Relaxed structures from a DFT study of In on Mo's site at the ⟨100⟩ edge dislocation in Mo (Im-3m)

They can include metastable forms and reference structures, such as a clean host or a free molecule. Learned potentials proposed many of the starting structures, and made any amorphous part.

The defect in the dipole's cell (InMo587), relaxed in PBEsol with the first 380 atoms held:
588
Lattice="33.1361 0 0 0.0801 30.9729 2.2131 0 0 8.8525" pbc="T T T"
Mo 2.434 0.115 2.214
Mo 15.677 0.063 2.215
Mo 5.752 0.269 2.214
Mo 12.323 0.321 2.215
Mo 9.05 0.395 2.215
Mo 17.471 2.063 2.214
Mo 3.99 2.324 2.214
Mo 14.122 2.3 2.215
Mo 7.349 2.524 2.214
Mo 10.694 2.629 2.215
Mo 15.973 4.303 2.215
Mo 5.458 4.538 2.214
Mo 12.685 4.525 2.216
Mo 8.857 4.796 2.215
Mo 11.289 6.626 2.218
Mo 14.548 6.554 2.215
Mo 6.757 6.777 2.215
Mo 13.34 8.846 2.216
Mo 7.712 9.121 2.216
Mo 10.466 9.086 2.216
Mo 14.979 11.032 2.215
Mo 12.019 11.245 2.215
Mo 6.087 11.284 2.215
Mo 9.059 11.44 2.216
Mo 16.539 13.212 2.215
Mo 13.554 13.409 2.215
Mo 4.524 13.46 2.214
Mo 7.526 13.598 2.215
Mo 10.556 13.59 2.215
Mo 18.055 15.391 2.215
Mo 2.993 15.645 2.214
Mo 15.066 15.583 2.214
Mo 6.005 15.781 2.215
Mo 9.036 15.83 2.215
Mo 12.066 15.757 2.214
Mo 19.566 17.566 2.213
Mo 1.456 17.835 2.215
Mo 16.581 17.763 2.214
Mo 13.58 17.935 2.214
Mo 4.477 17.969 2.215
Mo 10.555 18.044 2.214
Mo 7.514 18.054 2.215
Mo 24.062 19.534 2.213
Mo 21.101 19.73 2.213
Mo 27.034 19.691 2.214
Mo 18.141 19.942 2.214
Mo 30.007 19.87 2.215
Mo 33.016 20.023 2.215
Mo 15.141 20.119 2.214
Mo 2.918 20.157 2.215
Mo 12.102 20.246 2.214
Mo 5.977 20.26 2.215
Mo 9.043 20.297 2.214
Mo 22.655 21.888 2.212
Mo 25.409 21.853 2.213
Mo 28.334 22.049 2.214
Mo 19.781 22.128 2.212
Mo 31.36 22.201 2.214
Mo 1.3 22.333 2.214
Mo 16.776 22.287 2.213
Mo 4.4 22.446 2.214
Mo 13.705 22.431 2.213
Mo 7.506 22.517 2.214
Mo 10.61 22.515 2.213
Mo 26.363 24.197 2.214
Mo 21.832 24.349 2.211
Mo 18.573 24.421 2.213
Mo 29.548 24.352 2.214
Mo 32.73 24.48 2.214
Mo 2.761 24.602 2.214
Mo 15.397 24.58 2.213
Mo 5.925 24.702 2.214
Mo 9.081 24.747 2.214
Mo 12.236 24.702 2.214
Mo 24.264 26.178 2.214
Mo 20.435 26.449 2.213
Mo 27.663 26.436 2.214
Mo 30.955 26.588 2.214
Mo 1.064 26.721 2.214
Mo 17.148 26.671 2.214
Mo 4.29 26.847 2.214
Mo 13.915 26.841 2.214
Mo 7.504 26.938 2.214
Mo 10.705 26.945 2.214
Mo 22.427 28.345 2.214
Mo 25.771 28.451 2.214
Mo 29.13 28.65 2.214
Mo 18.998 28.674 2.214
Mo 32.45 28.802 2.214
Mo 2.599 28.945 2.214
Mo 15.65 28.911 2.214
Mo 5.874 29.08 2.214
Mo 12.366 29.101 2.214
Mo 9.124 29.161 2.214
Mo 20.797 30.653 2.214
Mo 17.444 30.911 2.214
Mo 4.091 0.192 4.427
Mo 13.983 0.196 4.428
Mo 7.407 0.346 4.428
Mo 10.68 0.395 4.428
Mo 15.801 2.174 4.428
Mo 5.661 2.414 4.427
Mo 12.339 2.514 4.428
Mo 9 2.595 4.428
Mo 14.342 4.405 4.428
Mo 7.144 4.661 4.428
Mo 10.455 4.899 4.429
Mo 16.128 6.475 4.428
Mo 12.932 6.615 4.43
Mo 5.148 6.69 4.428
Mo 8.415 6.878 4.427
Mo 14.824 8.769 4.429
Mo 11.86 8.926 4.429
Mo 6.259 9.002 4.428
Mo 9.098 9.301 4.43
Mo 16.474 10.94 4.428
Mo 13.495 11.123 4.428
Mo 4.602 11.191 4.428
Mo 7.555 11.398 4.428
Mo 10.557 11.389 4.429
Mo 15.046 13.31 4.428
Mo 6.022 13.54 4.428
Mo 12.062 13.508 4.428
Mo 9.043 13.622 4.428
Mo 16.56 15.487 4.427
Mo 4.498 15.715 4.428
Mo 13.567 15.676 4.427
Mo 7.518 15.821 4.428
Mo 10.553 15.811 4.428
Mo 21.059 17.467 4.427
Mo 18.075 17.664 4.427
Mo 33.089 17.759 4.428
Mo 2.965 17.906 4.428
Mo 15.084 17.856 4.427
Mo 5.994 18.022 4.428
Mo 12.071 18.002 4.427
Mo 9.035 18.062 4.428
Mo 22.563 19.585 4.426
Mo 25.565 19.577 4.427
Mo 28.519 19.783 4.427
Mo 19.626 19.851 4.427
Mo 31.508 19.949 4.428
Mo 16.647 20.034 4.427
Mo 1.396 20.094 4.428
Mo 4.446 20.214 4.428
Mo 13.624 20.189 4.427
Mo 7.51 20.289 4.427
Mo 10.575 20.283 4.427
Mo 24.022 21.673 4.425
Mo 21.261 22.048 4.425
Mo 26.861 21.973 4.427
Mo 29.839 22.131 4.427
Mo 18.297 22.206 4.426
Mo 32.895 22.269 4.428
Mo 2.85 22.392 4.428
Mo 15.249 22.365 4.427
Mo 5.954 22.488 4.427
Mo 9.06 22.527 4.427
Mo 12.161 22.481 4.427
Mo 24.705 24.096 4.428
Mo 27.972 24.284 4.427
Mo 20.189 24.36 4.425
Mo 31.15 24.417 4.427
Mo 1.182 24.542 4.427
Mo 16.993 24.499 4.427
Mo 13.82 24.648 4.426
Mo 4.346 24.657 4.427
Mo 7.506 24.734 4.427
Mo 10.661 24.736 4.427
Mo 22.665 26.076 4.426
Mo 25.977 26.314 4.427
Mo 29.329 26.518 4.427
Mo 18.779 26.569 4.427
Mo 32.583 26.655 4.427
Mo 2.68 26.786 4.427
Mo 15.537 26.76 4.427
Mo 5.898 26.898 4.427
Mo 12.31 26.905 4.427
Mo 9.107 26.956 4.427
Mo 24.12 28.38 4.427
Mo 20.781 28.46 4.426
Mo 27.459 28.56 4.428
Mo 30.798 28.727 4.428
Mo 17.319 28.801 4.427
Mo 0.96 28.874 4.427
Mo 4.24 29.016 4.427
Mo 14.005 29.014 4.428
Mo 7.503 29.132 4.427
Mo 10.745 29.151 4.428
Mo 19.138 30.778 4.427
Mo 2.434 0.115 6.641
Mo 15.677 0.063 6.641
Mo 5.753 0.269 6.64
Mo 12.323 0.321 6.641
Mo 9.05 0.395 6.641
Mo 17.471 2.063 6.641
Mo 3.99 2.324 6.64
Mo 14.122 2.3 6.641
Mo 7.349 2.524 6.641
Mo 10.694 2.629 6.641
Mo 15.973 4.303 6.641
Mo 5.458 4.538 6.64
Mo 12.685 4.525 6.642
Mo 8.857 4.797 6.641
Mo 11.289 6.626 6.643
Mo 14.548 6.554 6.642
Mo 6.757 6.777 6.641
Mo 13.34 8.846 6.643
Mo 7.712 9.121 6.642
Mo 10.466 9.086 6.643
Mo 14.979 11.032 6.641
Mo 12.019 11.245 6.641
Mo 6.087 11.284 6.641
Mo 9.059 11.44 6.642
Mo 16.539 13.212 6.641
Mo 13.554 13.409 6.641
Mo 4.524 13.46 6.64
Mo 7.526 13.598 6.641
Mo 10.556 13.59 6.641
Mo 18.055 15.391 6.641
Mo 2.993 15.645 6.641
Mo 15.066 15.583 6.64
Mo 6.005 15.781 6.641
Mo 9.036 15.83 6.641
Mo 12.066 15.757 6.641
Mo 19.566 17.566 6.64
Mo 1.456 17.835 6.641
Mo 16.581 17.763 6.64
Mo 13.58 17.935 6.64
Mo 4.477 17.969 6.641
Mo 10.555 18.044 6.64
Mo 7.514 18.054 6.641
Mo 24.062 19.534 6.639
Mo 21.101 19.73 6.64
Mo 27.034 19.691 6.64
Mo 18.141 19.942 6.64
Mo 30.007 19.87 6.641
Mo 33.016 20.023 6.641
Mo 15.141 20.119 6.64
Mo 2.918 20.157 6.641
Mo 12.102 20.246 6.64
Mo 5.977 20.26 6.641
Mo 9.043 20.297 6.64
Mo 22.655 21.888 6.638
Mo 25.409 21.853 6.639
Mo 28.334 22.049 6.641
Mo 19.781 22.128 6.638
Mo 31.36 22.201 6.641
Mo 1.3 22.333 6.641
Mo 16.776 22.287 6.639
Mo 4.4 22.446 6.641
Mo 13.705 22.431 6.64
Mo 7.506 22.517 6.64
Mo 10.61 22.515 6.64
Mo 26.363 24.197 6.64
Mo 21.832 24.348 6.638
Mo 18.573 24.421 6.639
Mo 29.548 24.352 6.64
Mo 32.73 24.48 6.64
Mo 2.761 24.602 6.641
Mo 15.397 24.58 6.64
Mo 5.925 24.702 6.64
Mo 9.081 24.747 6.64
Mo 12.236 24.702 6.64
Mo 24.264 26.178 6.64
Mo 20.435 26.449 6.639
Mo 27.662 26.436 6.641
Mo 30.955 26.588 6.64
Mo 1.064 26.721 6.64
Mo 17.148 26.671 6.64
Mo 4.29 26.847 6.64
Mo 13.915 26.841 6.64
Mo 7.504 26.938 6.64
Mo 10.705 26.945 6.64
Mo 22.427 28.345 6.64
Mo 25.771 28.451 6.64
Mo 29.13 28.65 6.641
Mo 18.998 28.674 6.64
Mo 32.45 28.802 6.641
Mo 2.599 28.945 6.64
Mo 15.65 28.911 6.64
Mo 5.874 29.08 6.64
Mo 12.366 29.101 6.641
Mo 9.124 29.161 6.64
Mo 20.797 30.653 6.64
Mo 17.444 30.911 6.64
Mo 4.091 0.192 8.854
Mo 13.983 0.196 8.854
Mo 7.407 0.346 8.854
Mo 10.68 0.395 8.855
Mo 15.801 2.174 8.855
Mo 5.661 2.414 8.854
Mo 12.339 2.514 8.855
Mo 9 2.595 8.855
Mo 14.341 4.405 8.855
Mo 7.144 4.661 8.855
Mo 10.456 4.897 8.856
Mo 16.128 6.475 8.855
Mo 12.932 6.615 8.857
Mo 5.148 6.69 8.855
Mo 8.415 6.878 8.854
Mo 14.824 8.769 8.856
Mo 11.86 8.926 8.856
Mo 6.259 9.002 8.855
Mo 9.098 9.301 8.856
Mo 16.474 10.94 8.855
Mo 13.495 11.123 8.855
Mo 4.602 11.192 8.854
Mo 7.555 11.398 8.854
Mo 10.557 11.389 8.855
Mo 15.046 13.31 8.855
Mo 6.022 13.54 8.855
Mo 12.062 13.508 8.855
Mo 9.043 13.622 8.855
Mo 16.56 15.487 8.854
Mo 4.498 15.715 8.855
Mo 13.567 15.676 8.854
Mo 7.518 15.821 8.855
Mo 10.553 15.811 8.854
Mo 21.059 17.467 8.853
Mo 18.075 17.664 8.854
Mo 33.089 17.759 8.855
Mo 2.965 17.906 8.854
Mo 15.084 17.856 8.854
Mo 5.994 18.022 8.855
Mo 12.071 18.002 8.854
Mo 9.035 18.062 8.854
Mo 22.563 19.585 8.853
Mo 25.565 19.577 8.854
Mo 28.519 19.783 8.854
Mo 19.626 19.851 8.853
Mo 31.508 19.949 8.854
Mo 16.647 20.034 8.854
Mo 1.396 20.094 8.855
Mo 4.446 20.214 8.854
Mo 13.624 20.189 8.854
Mo 7.51 20.289 8.854
Mo 10.575 20.283 8.854
Mo 24.022 21.673 8.852
Mo 21.261 22.048 8.852
Mo 26.862 21.973 8.853
Mo 29.839 22.131 8.854
Mo 18.297 22.206 8.853
Mo 32.895 22.269 8.854
Mo 2.85 22.392 8.854
Mo 15.249 22.365 8.853
Mo 5.954 22.488 8.854
Mo 9.06 22.527 8.854
Mo 12.161 22.481 8.854
Mo 24.705 24.096 8.854
Mo 27.972 24.284 8.854
Mo 20.189 24.36 8.852
Mo 31.15 24.417 8.854
Mo 1.182 24.542 8.854
Mo 16.992 24.499 8.854
Mo 13.82 24.648 8.853
Mo 4.346 24.657 8.854
Mo 7.506 24.734 8.854
Mo 10.661 24.736 8.853
Mo 22.666 26.076 8.853
Mo 25.977 26.314 8.854
Mo 29.329 26.518 8.854
Mo 18.779 26.569 8.853
Mo 32.583 26.655 8.854
Mo 2.68 26.786 8.854
Mo 15.537 26.76 8.854
Mo 5.898 26.898 8.854
Mo 12.31 26.905 8.854
Mo 9.107 26.956 8.854
Mo 24.121 28.38 8.854
Mo 20.781 28.46 8.853
Mo 27.459 28.56 8.855
Mo 30.798 28.727 8.854
Mo 17.319 28.801 8.854
Mo 0.96 28.874 8.854
Mo 4.24 29.016 8.854
Mo 14.005 29.014 8.854
Mo 7.503 29.132 8.854
Mo 10.745 29.151 8.854
Mo 19.138 30.778 8.854
Mo 23.996 1.813 2.216
Mo 20.752 1.872 2.214
Mo 27.246 1.891 2.212
Mo 30.523 2.027 2.216
Mo 0.673 2.17 2.213
Mo 22.414 4.027 2.215
Mo 25.616 4.024 2.209
Mo 19.204 4.133 2.216
Mo 28.832 4.116 2.209
Mo 32.058 4.25 2.215
Mo 2.168 4.385 2.215
Mo 24.029 6.22 2.207
Mo 20.881 6.272 2.217
Mo 27.197 6.281 2.228
Mo 17.722 6.394 2.215
Mo 30.371 6.366 2.206
Mo 0.394 6.493 2.217
Mo 3.574 6.622 2.214
Mo 19.409 8.543 2.217
Mo 22.497 8.46 2.223
Mo 25.573 8.458 2.15
Mo 28.763 8.53 2.152
Mo 31.834 8.643 2.222
Mo 16.342 8.687 2.216
Mo 1.767 8.773 2.215
Mo 4.79 8.926 2.214
Mo 21.015 10.729 2.218
Mo 24.069 10.685 2.206
Mo 27.144 10.71 2.226
Mo 30.211 10.825 2.207
Mo 17.979 10.856 2.214
Mo 0.108 10.952 2.217
Mo 3.115 11.105 2.213
Mo 22.565 12.933 2.215
Mo 25.607 12.933 2.209
Mo 19.539 13.041 2.215
Mo 28.645 13.018 2.209
Mo 31.666 13.141 2.215
Mo 1.533 13.296 2.215
Mo 24.083 15.146 2.216
Mo 21.053 15.219 2.214
Mo 27.115 15.198 2.212
Mo 30.129 15.33 2.217
Mo 33.129 15.488 2.214
Mo 22.563 17.388 2.212
Mo 25.594 17.378 2.214
Mo 28.597 17.517 2.215
Mo 31.59 17.683 2.214
Mo 24.071 30.58 2.214
Mo 27.368 30.702 2.215
Mo 30.687 30.859 2.214
Mo 0.777 0.038 4.427
Mo 22.369 1.817 4.427
Mo 25.616 1.839 4.428
Mo 19.11 1.96 4.427
Mo 28.883 1.955 4.428
Mo 32.17 2.092 4.428
Mo 2.328 2.245 4.427
Mo 24.009 4.011 4.428
Mo 20.813 4.067 4.428
Mo 27.222 4.058 4.428
Mo 17.583 4.215 4.428
Mo 30.448 4.178 4.428
Mo 0.536 4.316 4.428
Mo 3.791 4.457 4.427
Mo 22.448 6.235 4.428
Mo 25.569 6.176 4.428
Mo 19.298 6.326 4.429
Mo 28.828 6.251 4.428
Mo 31.951 6.429 4.428
Mo 1.974 6.556 4.428
Mo 20.971 8.493 4.428
Mo 24.082 8.45 4.428
In 27.168 8.475 4.428
Mo 17.875 8.609 4.429
Mo 30.249 8.583 4.428
Mo 0.215 8.706 4.428
Mo 3.278 8.844 4.428
Mo 22.536 10.697 4.428
Mo 19.493 10.786 4.428
Mo 25.575 10.753 4.428
Mo 28.706 10.825 4.428
Mo 31.734 10.886 4.428
Mo 1.616 11.025 4.428
Mo 24.08 12.922 4.427
Mo 21.05 12.973 4.428
Mo 27.127 12.973 4.428
Mo 18.036 13.117 4.428
Mo 30.16 13.076 4.428
Mo 0.031 13.216 4.427
Mo 3.027 13.377 4.427
Mo 22.562 15.172 4.427
Mo 25.601 15.157 4.427
Mo 19.55 15.301 4.428
Mo 28.623 15.263 4.427
Mo 31.632 15.414 4.428
Mo 1.495 15.569 4.428
Mo 24.077 17.355 4.427
Mo 27.098 17.436 4.427
Mo 30.093 17.598 4.428
Mo 22.439 30.575 4.426
Mo 25.713 30.625 4.428
Mo 29.03 30.779 4.428
Mo 32.345 30.932 4.426
Mo 23.996 1.813 6.639
Mo 20.752 1.871 6.641
Mo 27.246 1.892 6.644
Mo 30.523 2.027 6.64
Mo 0.673 2.17 6.642
Mo 22.414 4.027 6.641
Mo 25.616 4.024 6.647
Mo 19.204 4.132 6.641
Mo 28.831 4.116 6.647
Mo 32.058 4.25 6.641
Mo 2.168 4.385 6.64
Mo 24.028 6.22 6.649
Mo 20.881 6.272 6.639
Mo 27.196 6.281 6.628
Mo 17.722 6.394 6.642
Mo 30.371 6.366 6.649
Mo 0.394 6.493 6.639
Mo 3.574 6.622 6.642
Mo 19.409 8.543 6.641
Mo 22.497 8.46 6.635
Mo 31.834 8.642 6.634
Mo 16.342 8.687 6.642
Mo 1.767 8.773 6.639
Mo 4.79 8.926 6.641
Mo 21.014 10.728 6.639
Mo 24.069 10.685 6.649
Mo 27.144 10.71 6.63
Mo 30.211 10.825 6.649
Mo 17.979 10.856 6.642
Mo 0.108 10.952 6.638
Mo 3.115 11.105 6.641
Mo 22.565 12.933 6.64
Mo 25.607 12.932 6.646
Mo 19.539 13.041 6.641
Mo 28.644 13.018 6.647
Mo 31.666 13.141 6.64
Mo 1.533 13.296 6.64
Mo 24.082 15.146 6.638
Mo 21.053 15.219 6.641
Mo 27.115 15.198 6.642
Mo 30.128 15.33 6.639
Mo 33.129 15.489 6.641
Mo 22.563 17.388 6.641
Mo 25.594 17.378 6.641
Mo 28.597 17.517 6.641
Mo 31.59 17.683 6.642
Mo 24.069 30.577 6.641
Mo 27.368 30.704 6.641
Mo 30.688 30.856 6.641
Mo 25.572 8.458 6.705
Mo 28.763 8.53 6.707
Mo 0.779 0.037 8.854
Mo 22.373 1.821 8.853
Mo 25.616 1.836 8.854
Mo 19.114 1.96 8.854
Mo 28.881 1.953 8.854
Mo 32.164 2.097 8.854
Mo 2.324 2.246 8.854
Mo 24.014 4.013 8.855
Mo 20.809 4.068 8.854
Mo 27.222 4.086 8.854
Mo 17.582 4.214 8.854
Mo 30.44 4.183 8.854
Mo 0.54 4.319 8.854
Mo 3.793 4.456 8.854
Mo 22.459 6.239 8.855
Mo 25.615 6.225 8.854
Mo 19.298 6.325 8.855
Mo 28.775 6.301 8.855
Mo 31.939 6.433 8.855
Mo 1.974 6.557 8.854
Mo 24.048 8.446 8.855
Mo 20.961 8.493 8.854
Mo 27.167 8.488 8.855
Mo 17.872 8.609 8.855
Mo 30.284 8.583 8.855
Mo 0.225 8.705 8.854
Mo 3.281 8.844 8.854
Mo 22.545 10.69 8.854
Mo 25.611 10.701 8.854
Mo 19.494 10.787 8.854
Mo 28.676 10.777 8.854
Mo 31.727 10.879 8.855
Mo 1.615 11.027 8.854
Mo 24.084 12.917 8.854
Mo 27.127 12.944 8.854
Mo 21.048 12.973 8.854
Mo 18.035 13.119 8.854
Mo 30.157 13.072 8.854
Mo 0.033 13.216 8.854
Mo 3.028 13.379 8.853
Mo 22.566 15.167 8.854
Mo 25.603 15.158 8.853
Mo 19.553 15.3 8.854
Mo 28.623 15.265 8.854
Mo 31.629 15.411 8.854
Mo 1.493 15.568 8.854
Mo 24.078 17.352 8.853
Mo 27.099 17.437 8.853
Mo 30.093 17.596 8.854
Mo 22.439 30.575 8.854
Mo 25.713 30.625 8.853
Mo 29.03 30.78 8.854
Mo 32.345 30.932 8.856

The defect in the perfect supercell (InMo251), relaxed in PBEsol with the first 46 atoms held:
252
Lattice="21.9088 0 0 10.9544 19.9182 0 0 0 8.8525" pbc="T T T"
Mo 10.954 2.213 0
Mo 10.954 6.639 0
Mo 9.39 8.853 0
Mo 12.519 8.853 0
Mo 17.214 11.066 0
Mo 20.344 11.066 0
Mo 23.474 11.066 0
Mo 26.604 11.066 0
Mo 21.909 13.279 0
Mo 21.909 17.705 0
Mo 10.954 0 2.213
Mo 10.954 4.426 2.213
Mo 9.39 6.639 2.213
Mo 12.519 6.639 2.213
Mo 7.825 8.853 2.213
Mo 10.954 8.853 2.213
Mo 14.084 8.853 2.213
Mo 18.779 11.066 2.213
Mo 21.909 11.066 2.213
Mo 25.039 11.066 2.213
Mo 20.344 13.279 2.213
Mo 23.474 13.279 2.213
Mo 21.909 15.492 2.213
Mo 10.954 2.213 4.426
Mo 10.954 6.639 4.426
Mo 9.39 8.853 4.426
Mo 12.519 8.853 4.426
Mo 17.214 11.066 4.426
Mo 20.344 11.066 4.426
Mo 23.474 11.066 4.426
Mo 26.604 11.066 4.426
Mo 21.909 13.279 4.426
Mo 21.909 17.705 4.426
Mo 10.954 0 6.639
Mo 10.954 4.426 6.639
Mo 9.39 6.639 6.639
Mo 12.519 6.639 6.639
Mo 7.825 8.853 6.639
Mo 10.954 8.853 6.639
Mo 14.084 8.853 6.639
Mo 18.779 11.066 6.639
Mo 21.909 11.066 6.639
Mo 25.039 11.066 6.639
Mo 20.344 13.279 6.639
Mo 23.474 13.279 6.639
Mo 21.909 15.492 6.639
Mo 9.388 0 0
Mo 12.521 0 -0.001
Mo 15.657 0 0
Mo 18.792 0 0
Mo 14.081 2.213 0
Mo 17.201 2.218 0
Mo 20.297 2.279 -0.001
Mo 3.136 4.433 0
Mo 6.259 4.428 -0.001
Mo 9.39 4.426 -0.001
Mo 12.518 4.426 0
Mo 15.649 4.429 0
Mo 18.773 4.434 -0.001
Mo 4.699 6.647 0
Mo 7.829 6.641 -0.001
Mo 14.08 6.641 0
Mo 17.208 6.647 -0.001
Mo 23.474 6.641 0
Mo 6.26 8.849 0
Mo 15.649 8.851 0
Mo 18.779 8.854 -0.001
Mo 21.909 8.852 -0.001
Mo 25.039 8.854 -0.001
Mo 7.824 11.064 0
Mo 10.954 11.066 0
Mo 14.085 11.064 0
Mo 9.389 13.277 -0.001
Mo 12.521 13.277 0.001
Mo 15.655 13.271 0
Mo 18.782 13.277 0
Mo 25.035 13.277 0
Mo 28.164 13.271 0
Mo 10.954 15.475 0
Mo 14.09 15.484 0
Mo 17.214 15.489 -0.001
Mo 23.474 15.492 0
Mo 26.604 15.49 0
Mo 12.567 17.639 -0.001
Mo 31.255 17.642 -0.001
Mo 25.036 17.704 0.001
Mo 28.157 17.701 0
Mo 4.709 0.001 2.204
Mo 7.83 0.001 2.21
Mo 14.078 0 2.214
Mo 17.199 0 2.207
Mo 3.141 2.22 2.221
Mo 6.263 2.214 2.21
Mo 9.39 2.214 2.213
Mo 12.517 2.213 2.214
Mo 15.645 2.214 2.211
Mo 18.767 2.22 2.221
Mo 21.909 2.203 2.197
Mo 4.697 4.429 2.213
Mo 7.826 4.427 2.212
Mo 14.082 4.427 2.212
Mo 17.212 4.429 2.212
Mo 20.344 4.438 2.218
Mo 23.475 4.438 2.219
Mo 6.262 6.64 2.213
Mo 15.648 6.64 2.214
Mo 18.778 6.639 2.21
Mo 21.908 6.642 2.215
Mo 25.039 6.638 2.211
Mo 17.214 8.856 2.214
Mo 20.344 8.854 2.212
Mo 23.475 8.855 2.213
Mo 26.605 8.857 2.214
Mo 6.258 11.06 2.214
Mo 9.389 11.064 2.213
Mo 12.519 11.064 2.213
Mo 15.65 11.061 2.215
Mo 7.823 13.279 2.21
Mo 10.955 13.277 2.216
Mo 14.086 13.279 2.21
Mo 17.215 13.277 2.213
Mo 26.602 13.277 2.213
Mo 9.387 15.481 2.218
Mo 12.519 15.48 2.22
Mo 15.65 15.489 2.213
Mo 18.781 15.492 2.212
Mo 25.037 15.49 2.212
Mo 28.166 15.489 2.212
Mo 10.954 17.714 2.199
Mo 14.095 17.699 2.22
Mo 17.218 17.704 2.211
Mo 20.345 17.704 2.214
Mo 23.473 17.704 2.214
Mo 26.6 17.704 2.21
Mo 29.723 17.698 2.221
Mo 1.607 0 2.272
Mo 20.297 -0.001 2.272
Mo 0 0 4.425
Mo 3.143 0.001 4.424
Mo 6.259 0 4.425
Mo 9.391 0 4.424
Mo 12.518 0 4.428
Mo 15.649 0 4.426
Mo 18.766 -0.001 4.427
Mo 1.565 2.228 4.427
Mo 4.697 2.213 4.425
Mo 7.827 2.214 4.425
Mo 14.081 2.213 4.426
Mo 17.213 2.212 4.426
Mo 20.344 2.228 4.424
Mo 3.129 4.43 4.426
Mo 6.261 4.427 4.426
Mo 9.39 4.427 4.426
Mo 12.517 4.427 4.426
Mo 15.647 4.427 4.426
Mo 18.779 4.43 4.426
Mo 21.909 4.417 4.425
Mo 4.697 6.643 4.426
Mo 7.826 6.64 4.426
Mo 14.083 6.64 4.426
Mo 17.214 6.642 4.426
Mo 20.344 6.645 4.425
Mo 23.475 6.646 4.426
Mo 15.649 8.85 4.426
Mo 6.261 8.85 4.426
Mo 18.779 8.853 4.426
Mo 21.908 8.856 4.426
Mo 25.039 8.852 4.426
Mo 7.825 11.066 4.426
Mo 10.955 11.063 4.426
Mo 14.085 11.065 4.426
Mo 9.389 13.273 4.426
Mo 12.519 13.274 4.427
Mo 15.65 13.275 4.426
Mo 18.78 13.278 4.426
Mo 25.038 13.278 4.426
Mo 28.166 13.274 4.426
Mo 10.955 15.501 4.426
Mo 14.084 15.488 4.426
Mo 17.216 15.491 4.426
Mo 20.346 15.491 4.426
Mo 23.473 15.491 4.426
Mo 26.603 15.49 4.426
Mo 29.734 15.488 4.426
Mo 12.519 17.69 4.427
Mo 15.65 17.706 4.425
Mo 18.782 17.704 4.425
Mo 25.036 17.704 4.426
Mo 28.167 17.705 4.426
Mo 31.298 17.69 4.424
Mo 1.613 0.001 6.579
Mo 4.71 0 6.644
Mo 7.83 0 6.638
Mo 14.078 -0.001 6.642
Mo 17.199 -0.001 6.647
Mo 20.302 0 6.578
Mo 3.141 2.22 6.63
Mo 6.263 2.214 6.641
Mo 9.39 2.214 6.638
Mo 12.518 2.214 6.638
Mo 15.645 2.214 6.641
Mo 18.768 2.219 6.63
Mo 4.697 4.429 6.639
Mo 7.827 4.428 6.64
Mo 14.082 4.426 6.64
Mo 17.213 4.429 6.639
Mo 20.345 4.438 6.631
Mo 23.476 4.438 6.633
Mo 6.261 6.641 6.638
Mo 15.648 6.641 6.638
Mo 18.777 6.639 6.642
Mo 21.908 6.641 6.636
Mo 25.04 6.639 6.641
Mo 17.213 8.856 6.637
Mo 20.344 8.854 6.638
Mo 23.474 8.855 6.639
Mo 26.605 8.857 6.638
Mo 6.259 11.061 6.638
Mo 9.389 11.064 6.639
Mo 12.519 11.064 6.64
Mo 15.65 11.061 6.639
Mo 7.824 13.28 6.641
Mo 10.955 13.277 6.637
Mo 14.085 13.279 6.642
Mo 17.215 13.277 6.638
Mo 26.602 13.277 6.638
Mo 9.388 15.48 6.633
Mo 12.52 15.481 6.633
Mo 15.651 15.489 6.639
Mo 18.781 15.491 6.64
Mo 25.037 15.491 6.64
Mo 28.166 15.489 6.639
Mo 14.096 17.698 6.63
Mo 17.218 17.704 6.64
Mo 20.345 17.705 6.638
Mo 23.473 17.704 6.638
Mo 26.6 17.703 6.641
Mo 29.723 17.698 6.63
Mo 21.909 2.205 6.652
Mo 10.955 17.715 6.654
In 0 0 8.851
Mo 3.117 0 8.851
Mo 6.252 0 8.852
Mo 4.706 2.217 8.851
Mo 7.827 2.214 8.851
Mo 1.608 2.276 8.852
Mo 21.909 4.443 8.851
Mo 20.343 6.642 8.851
Mo 20.345 15.492 8.852
Mo 29.727 15.485 8.851
Mo 15.662 17.701 8.851
Mo 18.782 17.705 8.852
